Relaxed structures from a DFT study of Ru at the Σ3 (112)[1-10] symmetric tilt grain boundary in bcc Mo

They can include metastable forms and reference structures, such as a clean host or a free molecule. Learned potentials proposed many of the starting structures, and made any amorphous part.

A periodic cell (119 Mo and 1 Ru atoms), relaxed in r2SCAN with the first 18 atoms held:
120
Lattice="8.9117 0 0 4.4559 8.186 0 0 0 25.8702" pbc="T T T"
Mo 2.228 0.467 0
Mo 6.684 0.467 0
Mo 2.228 3.196 0
Mo 6.684 3.196 0
Mo 6.684 5.924 0
Mo 11.14 5.924 0
Mo 4.456 2.271 1.358
Mo 8.912 2.271 1.358
Mo 4.456 5 1.358
Mo 8.912 5 1.358
Mo 4.456 7.728 1.358
Mo 8.912 7.728 1.358
Mo 4.456 2.271 24.513
Mo 8.912 2.271 24.513
Mo 4.456 5 24.513
Mo 8.912 5 24.513
Mo 4.456 7.728 24.513
Mo 8.912 7.728 24.513
Mo 2.227 1.373 2.614
Mo 6.683 1.373 2.613
Mo 6.683 4.101 2.614
Mo 11.138 4.102 2.614
Mo 6.682 6.83 2.614
Mo 11.138 6.83 2.615
Mo 4.453 0.448 3.9
Mo 8.908 0.448 3.9
Mo 4.453 3.178 3.901
Mo 8.908 3.178 3.901
Mo 4.453 5.907 3.901
Mo 8.908 5.907 3.901
Mo 2.223 2.272 5.181
Mo 6.679 2.272 5.182
Mo 6.679 5 5.182
Mo 11.135 5 5.183
Mo 6.679 7.731 5.183
Mo 11.135 7.731 5.184
Mo 4.451 1.369 6.474
Mo 8.907 1.369 6.474
Mo 4.451 4.097 6.473
Mo 8.907 4.097 6.473
Mo 4.451 6.822 6.474
Mo 8.907 6.822 6.474
Mo 2.223 0.456 7.755
Mo 6.679 0.462 7.764
Mo 2.223 3.187 7.773
Mo 6.679 3.19 7.765
Mo 6.679 5.92 7.762
Mo 11.135 5.918 7.772
Mo 4.445 2.285 9.049
Mo 8.911 2.285 9.049
Mo 4.449 5.011 9.05
Mo 8.906 5.011 9.05
Mo 4.453 7.748 9.046
Mo 8.902 7.748 9.046
Mo 2.22 1.37 10.342
Mo 6.676 1.369 10.333
Mo 6.676 4.094 10.32
Mo 11.132 4.088 10.34
Mo 6.676 6.824 10.335
Mo 11.132 6.827 10.337
Mo 4.44 0.472 11.592
Mo 8.909 0.472 11.591
Mo 4.436 3.192 11.595
Mo 8.912 3.191 11.595
Mo 4.444 5.921 11.578
Mo 8.906 5.921 11.578
Ru 2.217 2.216 12.939
Mo 6.672 2.275 12.938
Mo 6.673 4.988 12.939
Mo 11.129 5.001 12.938
Mo 6.672 7.678 12.939
Mo 11.129 7.725 12.938
Mo 4.439 0.463 14.281
Mo 8.909 0.463 14.281
Mo 4.436 3.182 14.277
Mo 8.912 3.183 14.277
Mo 4.443 5.912 14.293
Mo 8.905 5.912 14.293
Mo 2.219 1.364 15.532
Mo 6.675 1.363 15.54
Mo 11.131 4.082 15.533
Mo 6.675 6.818 15.539
Mo 11.131 6.822 15.536
Mo 6.675 4.089 15.554
Mo 4.444 2.279 16.824
Mo 8.91 2.279 16.824
Mo 4.448 5.005 16.823
Mo 8.906 5.006 16.823
Mo 4.452 7.742 16.827
Mo 8.902 7.742 16.828
Mo 2.222 0.45 18.118
Mo 6.678 0.456 18.108
Mo 2.222 3.181 18.099
Mo 6.678 3.185 18.108
Mo 6.678 5.914 18.11
Mo 11.134 5.913 18.101
Mo 4.451 1.365 19.398
Mo 8.906 1.364 19.398
Mo 4.45 4.093 19.398
Mo 8.907 4.093 19.399
Mo 4.45 6.818 19.398
Mo 8.907 6.818 19.398
Mo 2.223 2.27 20.692
Mo 6.679 2.27 20.69
Mo 6.679 4.999 20.69
Mo 11.135 4.998 20.689
Mo 6.679 7.73 20.689
Mo 11.135 7.729 20.689
Mo 4.453 0.446 21.971
Mo 8.908 0.446 21.971
Mo 4.452 3.175 21.97
Mo 8.908 3.175 21.97
Mo 4.452 5.905 21.97
Mo 8.908 5.905 21.97
Mo 2.227 1.371 23.257
Mo 6.683 1.371 23.258
Mo 6.683 4.099 23.257
Mo 11.139 4.1 23.258
Mo 6.682 6.828 23.257
Mo 11.138 6.828 23.256

A periodic cell (119 Mo and 1 Ru atoms), relaxed in r2SCAN with the first 18 atoms held:
120
Lattice="8.9117 0 0 4.4559 8.186 0 0 0 25.8702" pbc="T T T"
Mo 2.228 0.467 0
Mo 6.684 0.467 0
Mo 2.228 3.196 0
Mo 6.684 3.196 0
Mo 6.684 5.924 0
Mo 11.14 5.924 0
Mo 4.456 2.271 1.358
Mo 8.912 2.271 1.358
Mo 4.456 5 1.358
Mo 8.912 5 1.358
Mo 4.456 7.728 1.358
Mo 8.912 7.728 1.358
Mo 4.456 2.271 24.513
Mo 8.912 2.271 24.513
Mo 4.456 5 24.513
Mo 8.912 5 24.513
Mo 4.456 7.728 24.513
Mo 8.912 7.728 24.513
Mo 2.227 1.375 2.614
Mo 6.683 1.376 2.614
Mo 6.683 4.105 2.615
Mo 11.138 4.105 2.615
Mo 6.683 6.832 2.614
Mo 11.138 6.832 2.613
Mo 4.453 0.454 3.9
Mo 8.909 0.454 3.901
Mo 4.454 3.182 3.901
Mo 8.91 3.183 3.901
Mo 4.453 5.913 3.901
Mo 8.909 5.912 3.903
Mo 2.224 2.281 5.184
Mo 6.681 2.281 5.184
Mo 6.68 5.008 5.184
Mo 11.137 5.009 5.184
Mo 6.681 7.738 5.183
Mo 11.136 7.739 5.183
Mo 4.453 1.378 6.474
Mo 8.909 1.379 6.475
Mo 4.453 4.11 6.472
Mo 8.909 4.103 6.48
Mo 4.453 6.832 6.47
Mo 8.909 6.834 6.473
Mo 2.222 0.474 7.768
Mo 6.685 0.475 7.769
Mo 2.225 3.204 7.769
Mo 6.682 3.204 7.769
Mo 6.683 5.933 7.765
Mo 11.136 5.933 7.766
Mo 4.452 2.309 9.034
Mo 4.452 7.753 9.03
Mo 8.908 7.762 9.047
Mo 8.908 2.292 9.059
Mo 4.452 5.032 9.054
Mo 8.908 5.039 9.057
Mo 2.233 1.386 10.332
Mo 6.668 1.386 10.332
Mo 6.68 4.111 10.332
Mo 11.133 4.11 10.333
Mo 6.655 6.851 10.342
Mo 11.159 6.85 10.342
Ru 8.905 0.514 11.536
Mo 4.45 0.48 11.569
Mo 4.449 3.204 11.593
Mo 8.905 3.224 11.591
Mo 4.45 5.938 11.599
Mo 8.905 5.954 11.589
Mo 2.19 2.247 12.914
Mo 6.705 2.247 12.915
Mo 6.676 4.982 12.943
Mo 11.132 4.981 12.944
Mo 6.673 7.695 12.954
Mo 11.136 7.696 12.952
Mo 8.905 0.42 14.219
Mo 4.449 0.437 14.273
Mo 4.449 3.149 14.289
Mo 8.904 3.175 14.298
Mo 4.449 5.881 14.302
Mo 8.905 5.888 14.295
Mo 2.211 1.337 15.539
Mo 6.689 1.336 15.54
Mo 2.222 4.062 15.546
Mo 6.678 4.061 15.546
Mo 6.676 6.801 15.536
Mo 11.136 6.801 15.537
Mo 8.908 2.25 16.817
Mo 4.452 2.258 16.826
Mo 4.452 4.987 16.831
Mo 8.908 4.992 16.833
Mo 4.451 7.714 16.829
Mo 8.907 7.723 16.824
Mo 2.224 0.439 18.107
Mo 6.681 0.439 18.107
Mo 2.224 3.169 18.11
Mo 6.681 3.169 18.11
Mo 6.682 5.896 18.109
Mo 11.134 5.896 18.109
Mo 4.453 1.35 19.397
Mo 8.908 1.35 19.399
Mo 4.452 4.078 19.398
Mo 8.908 4.075 19.396
Mo 4.453 6.809 19.397
Mo 8.909 6.809 19.4
Mo 2.225 2.26 20.691
Mo 6.68 2.26 20.691
Mo 6.681 4.99 20.69
Mo 11.137 4.99 20.691
Mo 6.68 7.718 20.69
Mo 11.137 7.718 20.69
Mo 4.453 0.439 21.972
Mo 8.909 0.44 21.97
Mo 4.454 3.167 21.971
Mo 8.909 3.168 21.972
Mo 4.454 5.896 21.971
Mo 8.909 5.896 21.971
Mo 2.227 1.367 23.257
Mo 6.683 1.367 23.257
Mo 6.683 4.095 23.259
Mo 11.139 4.095 23.259
Mo 6.683 6.824 23.258
Mo 11.139 6.824 23.258

A periodic cell (119 Mo and 1 Ru atoms), relaxed in r2SCAN with the first 18 atoms held:
120
Lattice="8.9117 0 0 4.4559 8.186 0 0 0 25.8702" pbc="T T T"
Mo 2.228 0.467 0
Mo 6.684 0.467 0
Mo 2.228 3.196 0
Mo 6.684 3.196 0
Mo 6.684 5.924 0
Mo 11.14 5.924 0
Mo 4.456 2.271 1.358
Mo 8.912 2.271 1.358
Mo 4.456 5 1.358
Mo 8.912 5 1.358
Mo 4.456 7.728 1.358
Mo 8.912 7.728 1.358
Mo 4.456 2.271 24.513
Mo 8.912 2.271 24.513
Mo 4.456 5 24.513
Mo 8.912 5 24.513
Mo 4.456 7.728 24.513
Mo 8.912 7.728 24.513
Mo 2.227 1.373 2.614
Mo 6.683 1.373 2.612
Mo 6.682 4.102 2.613
Mo 11.139 4.103 2.615
Mo 6.683 6.832 2.615
Mo 11.139 6.83 2.617
Mo 4.454 0.45 3.901
Mo 8.908 0.451 3.901
Mo 4.453 3.18 3.9
Mo 8.909 3.18 3.9
Mo 4.454 5.907 3.9
Mo 8.909 5.907 3.9
Mo 2.224 2.273 5.182
Mo 6.679 2.274 5.181
Mo 6.68 5.005 5.181
Mo 11.136 4.997 5.19
Mo 6.68 7.729 5.178
Mo 11.136 7.731 5.18
Mo 4.45 1.369 6.474
Mo 8.91 1.37 6.475
Mo 4.45 4.098 6.474
Mo 8.91 4.098 6.474
Mo 4.452 6.827 6.471
Mo 8.908 6.827 6.471
Mo 2.224 0.459 7.747
Mo 6.68 0.464 7.763
Mo 2.225 3.175 7.783
Mo 6.68 3.198 7.756
Mo 6.68 5.925 7.765
Mo 11.136 5.932 7.771
Mo 4.467 2.294 9.036
Mo 8.891 2.294 9.036
Mo 4.445 5.02 9.042
Mo 8.912 5.019 9.041
Mo 4.473 7.764 9.053
Mo 8.885 7.764 9.052
Ru 2.221 1.384 10.333
Mo 6.677 1.362 10.325
Mo 6.677 4.085 10.329
Mo 11.133 4.105 10.324
Mo 6.677 6.811 10.324
Mo 11.133 6.837 10.333
Mo 4.45 0.462 11.591
Mo 8.902 0.462 11.591
Mo 4.43 3.176 11.561
Mo 8.921 3.175 11.561
Mo 4.449 5.925 11.575
Mo 8.902 5.925 11.574
Mo 6.674 2.253 12.929
Mo 6.674 4.978 12.929
Mo 11.129 4.987 12.93
Mo 6.674 7.725 12.917
Mo 11.13 7.706 12.945
Mo 2.218 2.267 12.954
Mo 4.449 0.441 14.284
Mo 8.901 0.441 14.284
Mo 4.44 3.173 14.277
Mo 8.91 3.174 14.277
Mo 4.449 5.903 14.287
Mo 8.9 5.903 14.287
Mo 2.22 1.35 15.532
Mo 6.676 1.353 15.541
Mo 6.676 4.077 15.542
Mo 11.132 4.083 15.55
Mo 6.676 6.808 15.543
Mo 11.132 6.806 15.548
Mo 4.449 2.272 16.827
Mo 8.906 2.273 16.828
Mo 4.452 5.001 16.826
Mo 8.904 5.001 16.826
Mo 4.451 7.731 16.829
Mo 8.905 7.731 16.829
Mo 2.223 0.45 18.109
Mo 6.679 0.452 18.109
Mo 2.223 3.179 18.107
Mo 6.679 3.18 18.108
Mo 6.679 5.908 18.109
Mo 11.134 5.909 18.113
Mo 4.452 1.36 19.4
Mo 8.908 1.36 19.4
Mo 4.452 4.087 19.399
Mo 8.907 4.087 19.399
Mo 4.451 6.816 19.399
Mo 8.908 6.816 19.398
Mo 2.224 2.268 20.692
Mo 6.68 2.267 20.691
Mo 6.68 4.996 20.691
Mo 11.136 4.996 20.691
Mo 6.68 7.725 20.691
Mo 11.136 7.726 20.692
Mo 4.453 0.443 21.971
Mo 8.909 0.444 21.971
Mo 4.453 3.173 21.972
Mo 8.909 3.173 21.972
Mo 4.453 5.902 21.971
Mo 8.909 5.902 21.972
Mo 2.227 1.369 23.258
Mo 6.683 1.369 23.259
Mo 6.683 4.098 23.258
Mo 11.139 4.098 23.258
Mo 6.683 6.826 23.259
Mo 11.139 6.827 23.258

A slab (119 Mo and 1 Ru atoms), relaxed in r2SCAN with the first 18 atoms held:
120
Lattice="8.9117 0 0 4.4559 8.186 0 0 0 37.14" pbc="T T F"
Mo 4.454 2.361 16.59
Mo 8.91 2.361 16.59
Mo 4.454 5.09 16.59
Mo 8.91 5.09 16.59
Mo 4.454 7.818 16.59
Mo 8.91 7.818 16.59
Mo 2.226 0.507 17.919
Mo 6.682 0.507 17.919
Mo 2.226 3.236 17.919
Mo 6.682 3.236 17.919
Mo 6.682 5.965 17.919
Mo 11.138 5.965 17.919
Mo 4.454 2.205 19.281
Mo 8.91 2.205 19.281
Mo 4.454 4.934 19.281
Mo 8.91 4.934 19.281
Mo 4.454 7.663 19.281
Mo 8.91 7.663 19.281
Mo 4.451 0.509 6.509
Mo 4.449 3.225 6.506
Mo 8.907 3.226 6.506
Mo 4.452 5.919 6.498
Mo 8.906 5.953 6.518
Ru 8.905 0.497 6.617
Mo 2.24 1.42 7.561
Mo 6.661 1.42 7.561
Mo 6.688 4.142 7.579
Mo 11.127 4.144 7.579
Mo 6.666 6.871 7.59
Mo 11.147 6.87 7.59
Mo 4.453 2.392 8.884
Mo 8.909 2.391 8.875
Mo 4.453 5.118 8.87
Mo 8.908 5.128 8.873
Mo 4.453 7.829 8.921
Mo 8.909 7.856 8.878
Mo 2.218 0.546 10.147
Mo 6.688 0.547 10.147
Mo 2.221 3.275 10.152
Mo 6.686 3.275 10.152
Mo 6.686 6.002 10.161
Mo 11.132 6.001 10.161
Mo 4.454 1.45 11.486
Mo 8.91 1.454 11.489
Mo 4.454 4.178 11.485
Mo 8.909 4.174 11.482
Mo 4.453 6.902 11.49
Mo 8.909 6.908 11.485
Mo 2.224 2.341 12.75
Mo 6.682 2.341 12.75
Mo 6.68 5.069 12.751
Mo 11.139 5.069 12.751
Mo 6.681 7.798 12.754
Mo 11.137 7.798 12.753
Mo 4.454 0.536 14.035
Mo 8.909 0.535 14.035
Mo 4.454 3.263 14.036
Mo 8.91 3.265 14.036
Mo 4.454 5.995 14.036
Mo 8.909 5.995 14.032
Mo 2.227 1.451 15.311
Mo 6.682 1.451 15.311
Mo 6.682 4.18 15.31
Mo 11.138 4.179 15.309
Mo 6.682 6.908 15.313
Mo 11.137 6.907 15.313
Mo 2.227 1.326 20.534
Mo 6.683 1.326 20.534
Mo 2.227 4.055 20.534
Mo 6.682 4.055 20.534
Mo 6.683 6.784 20.534
Mo 11.138 6.784 20.534
Mo 4.455 0.399 21.832
Mo 8.911 0.399 21.832
Mo 4.455 3.128 21.832
Mo 8.911 3.128 21.832
Mo 4.455 5.856 21.832
Mo 8.911 5.856 21.832
Mo 2.228 2.228 23.103
Mo 6.684 2.228 23.103
Mo 6.684 4.957 23.103
Mo 11.139 4.957 23.103
Mo 6.684 7.686 23.104
Mo 11.14 7.686 23.103
Mo 4.456 1.305 24.397
Mo 8.912 1.305 24.398
Mo 4.456 4.034 24.397
Mo 8.912 4.034 24.398
Mo 4.456 6.763 24.397
Mo 8.912 6.763 24.397
Mo 2.228 0.411 25.661
Mo 6.684 0.411 25.661
Mo 2.228 3.139 25.661
Mo 6.684 3.139 25.661
Mo 6.684 5.868 25.661
Mo 11.14 5.868 25.661
Mo 4.456 2.238 26.988
Mo 8.912 2.238 26.988
Mo 4.456 4.966 26.988
Mo 8.912 4.966 26.988
Mo 4.456 7.695 26.988
Mo 8.912 7.695 26.988
Mo 2.228 1.355 28.266
Mo 6.684 1.355 28.266
Mo 2.228 4.083 28.266
Mo 6.684 4.083 28.266
Mo 6.684 6.812 28.266
Mo 11.14 6.812 28.266
Mo 4.456 0.371 29.558
Mo 8.912 0.371 29.558
Mo 4.456 3.099 29.558
Mo 8.912 3.099 29.558
Mo 4.456 5.828 29.558
Mo 8.912 5.828 29.558
Mo 2.229 2.176 30.635
Mo 6.684 2.176 30.635
Mo 6.684 4.904 30.635
Mo 11.14 4.904 30.635
Mo 6.684 7.633 30.635
Mo 11.14 7.633 30.635

A slab (119 Mo and 1 Ru atoms), relaxed in r2SCAN with the first 18 atoms held:
120
Lattice="8.9117 0 0 4.4559 8.186 0 0 0 37.14" pbc="T T F"
Mo 4.454 2.361 16.59
Mo 8.91 2.361 16.59
Mo 4.454 5.09 16.59
Mo 8.91 5.09 16.59
Mo 4.454 7.818 16.59
Mo 8.91 7.818 16.59
Mo 2.226 0.507 17.919
Mo 6.682 0.507 17.919
Mo 2.226 3.236 17.919
Mo 6.682 3.236 17.919
Mo 6.682 5.965 17.919
Mo 11.138 5.965 17.919
Mo 4.454 2.205 19.281
Mo 8.91 2.205 19.281
Mo 4.454 4.934 19.281
Mo 8.91 4.934 19.281
Mo 4.454 7.663 19.281
Mo 8.91 7.663 19.281
Mo 4.452 0.481 6.512
Mo 8.908 0.481 6.512
Mo 4.452 3.209 6.512
Mo 8.908 3.209 6.512
Mo 4.452 5.938 6.512
Mo 8.908 5.938 6.512
Mo 2.224 1.405 7.586
Mo 6.68 1.405 7.586
Mo 6.68 4.134 7.586
Mo 11.136 4.134 7.586
Mo 6.68 6.863 7.587
Mo 11.136 6.863 7.587
Mo 4.454 2.391 8.879
Mo 8.91 2.391 8.879
Mo 4.454 5.12 8.88
Mo 8.91 5.12 8.88
Mo 4.454 7.848 8.879
Mo 8.91 7.848 8.879
Mo 2.226 0.546 10.159
Mo 6.682 0.546 10.158
Mo 2.226 3.274 10.159
Mo 6.682 3.274 10.158
Mo 6.682 6.003 10.159
Mo 11.138 6.003 10.159
Mo 4.454 1.45 11.486
Mo 8.91 1.45 11.486
Mo 4.454 4.178 11.486
Mo 8.91 4.178 11.486
Mo 4.454 6.907 11.486
Mo 8.91 6.907 11.486
Mo 2.226 2.341 12.752
Mo 6.682 2.341 12.752
Mo 6.682 5.069 12.752
Mo 11.138 5.069 12.752
Mo 6.682 7.798 12.752
Mo 11.138 7.798 12.752
Mo 4.454 0.535 14.035
Mo 8.91 0.535 14.035
Mo 4.454 3.264 14.035
Mo 8.91 3.264 14.035
Mo 4.454 5.993 14.035
Mo 8.91 5.993 14.035
Mo 2.226 1.451 15.311
Mo 6.682 1.451 15.311
Mo 6.682 4.179 15.311
Mo 11.138 4.179 15.311
Mo 6.682 6.908 15.311
Mo 11.138 6.908 15.311
Mo 2.227 1.325 20.533
Mo 6.682 1.325 20.533
Mo 2.226 4.053 20.535
Mo 6.683 4.054 20.534
Mo 6.683 6.782 20.532
Mo 11.137 6.782 20.532
Mo 4.455 0.396 21.831
Mo 8.91 0.396 21.83
Mo 4.455 3.125 21.832
Mo 8.911 3.126 21.831
Mo 4.455 5.855 21.831
Mo 8.911 5.854 21.834
Mo 2.228 2.225 23.102
Mo 6.683 2.226 23.102
Mo 6.684 4.953 23.102
Mo 11.138 4.953 23.102
Mo 6.683 7.683 23.103
Mo 11.139 7.683 23.103
Mo 4.455 1.299 24.398
Mo 8.911 1.303 24.397
Mo 4.455 4.031 24.396
Mo 8.911 4.025 24.404
Mo 4.455 6.754 24.39
Mo 8.911 6.761 24.395
Mo 2.221 0.403 25.662
Mo 6.69 0.403 25.662
Mo 2.231 3.135 25.661
Mo 6.68 3.135 25.661
Mo 6.683 5.864 25.657
Mo 11.139 5.864 25.657
Mo 4.455 2.235 26.978
Mo 8.911 2.223 26.997
Mo 4.455 4.969 26.997
Mo 8.911 4.966 26.985
Mo 4.455 7.699 26.972
Mo 8.911 7.693 26.993
Mo 2.24 1.362 28.259
Mo 6.669 1.363 28.259
Mo 2.223 4.076 28.261
Mo 6.688 4.077 28.262
Mo 6.673 6.814 28.266
Mo 11.149 6.814 28.266
Ru 8.91 0.335 29.541
Mo 8.91 3.107 29.537
Mo 4.454 0.345 29.589
Mo 4.454 3.081 29.566
Mo 4.455 5.787 29.561
Mo 8.911 5.844 29.56
Mo 2.202 2.161 30.613
Mo 6.708 2.16 30.612
Mo 6.683 4.887 30.633
Mo 11.138 4.888 30.633
Mo 6.653 7.617 30.616
Mo 11.172 7.617 30.617

A slab (120 Mo and 1 Ru atoms), relaxed in r2SCAN with the first 18 atoms held:
121
Lattice="8.9117 0 0 4.4559 8.186 0 0 0 37.14" pbc="T T F"
Mo 4.454 2.361 16.59
Mo 8.91 2.361 16.59
Mo 4.454 5.09 16.59
Mo 8.91 5.09 16.59
Mo 4.454 7.818 16.59
Mo 8.91 7.818 16.59
Mo 2.226 0.507 17.919
Mo 6.682 0.507 17.919
Mo 2.226 3.236 17.919
Mo 6.682 3.236 17.919
Mo 6.682 5.965 17.919
Mo 11.138 5.965 17.919
Mo 4.454 2.205 19.281
Mo 8.91 2.205 19.281
Mo 4.454 4.934 19.281
Mo 8.91 4.934 19.281
Mo 4.454 7.663 19.281
Mo 8.91 7.663 19.281
Mo 4.452 0.483 6.51
Mo 8.908 0.483 6.51
Mo 4.452 3.212 6.51
Mo 8.908 3.212 6.51
Mo 4.452 5.941 6.51
Mo 8.908 5.94 6.51
Mo 2.225 1.408 7.585
Mo 6.68 1.408 7.585
Mo 6.68 4.136 7.585
Mo 11.136 4.136 7.585
Mo 6.68 6.865 7.585
Mo 11.136 6.865 7.585
Mo 4.454 2.393 8.878
Mo 8.91 2.393 8.878
Mo 4.454 5.122 8.878
Mo 8.91 5.122 8.878
Mo 4.454 7.85 8.878
Mo 8.91 7.851 8.878
Mo 2.227 0.547 10.157
Mo 6.682 0.547 10.157
Mo 2.226 3.276 10.157
Mo 6.682 3.276 10.157
Mo 6.682 6.005 10.157
Mo 11.138 6.005 10.157
Mo 4.455 1.451 11.485
Mo 8.91 1.451 11.486
Mo 4.454 4.179 11.485
Mo 8.91 4.179 11.485
Mo 4.454 6.908 11.485
Mo 8.91 6.908 11.485
Mo 2.226 2.342 12.752
Mo 6.682 2.342 12.752
Mo 6.682 5.07 12.751
Mo 11.138 5.07 12.751
Mo 6.682 7.799 12.752
Mo 11.138 7.799 12.752
Mo 4.455 0.536 14.034
Mo 8.91 0.536 14.034
Mo 4.455 3.265 14.034
Mo 8.91 3.265 14.034
Mo 4.455 5.993 14.034
Mo 8.91 5.993 14.034
Mo 2.227 1.451 15.311
Mo 6.683 1.451 15.311
Mo 6.682 4.18 15.31
Mo 11.138 4.18 15.31
Mo 6.683 6.909 15.311
Mo 11.138 6.908 15.311
Mo 2.226 1.325 20.534
Mo 6.682 1.325 20.533
Mo 2.225 4.053 20.533
Mo 6.682 4.054 20.533
Mo 6.682 6.784 20.534
Mo 11.138 6.784 20.534
Mo 4.454 0.398 21.832
Mo 8.911 0.396 21.833
Mo 4.455 3.126 21.834
Mo 8.91 3.127 21.83
Mo 4.454 5.853 21.826
Mo 8.91 5.854 21.831
Mo 2.227 2.226 23.105
Mo 6.683 2.226 23.105
Mo 6.682 4.957 23.102
Mo 11.14 4.957 23.102
Mo 6.682 7.682 23.106
Mo 11.139 7.682 23.106
Mo 4.455 1.3 24.401
Mo 8.912 1.31 24.392
Mo 4.455 4.03 24.398
Mo 8.911 4.031 24.397
Mo 4.455 6.764 24.404
Mo 8.911 6.764 24.401
Mo 2.23 0.407 25.662
Mo 6.681 0.407 25.662
Mo 2.23 3.136 25.664
Mo 6.681 3.135 25.664
Mo 6.691 5.858 25.666
Mo 11.13 5.857 25.666
Mo 4.454 7.672 26.948
Mo 4.455 2.227 26.989
Mo 8.911 2.234 26.985
Mo 4.455 4.961 26.976
Mo 8.911 4.958 26.984
Mo 8.911 7.689 27.002
Mo 2.217 1.345 28.263
Mo 6.693 1.346 28.263
Mo 2.238 4.073 28.272
Mo 6.673 4.073 28.271
Mo 6.69 6.805 28.266
Mo 11.134 6.804 28.266
Mo 8.911 0.333 29.547
Mo 4.455 5.827 29.538
Mo 4.455 0.38 29.592
Mo 4.454 3.094 29.577
Mo 8.91 3.138 29.576
Mo 8.91 5.832 29.564
Mo 6.668 4.904 30.643
Mo 11.152 4.903 30.644
Mo 2.195 2.191 30.675
Mo 6.715 2.192 30.675
Mo 6.656 7.637 30.658
Mo 11.168 7.632 30.657
Ru 8.907 1.319 31.723
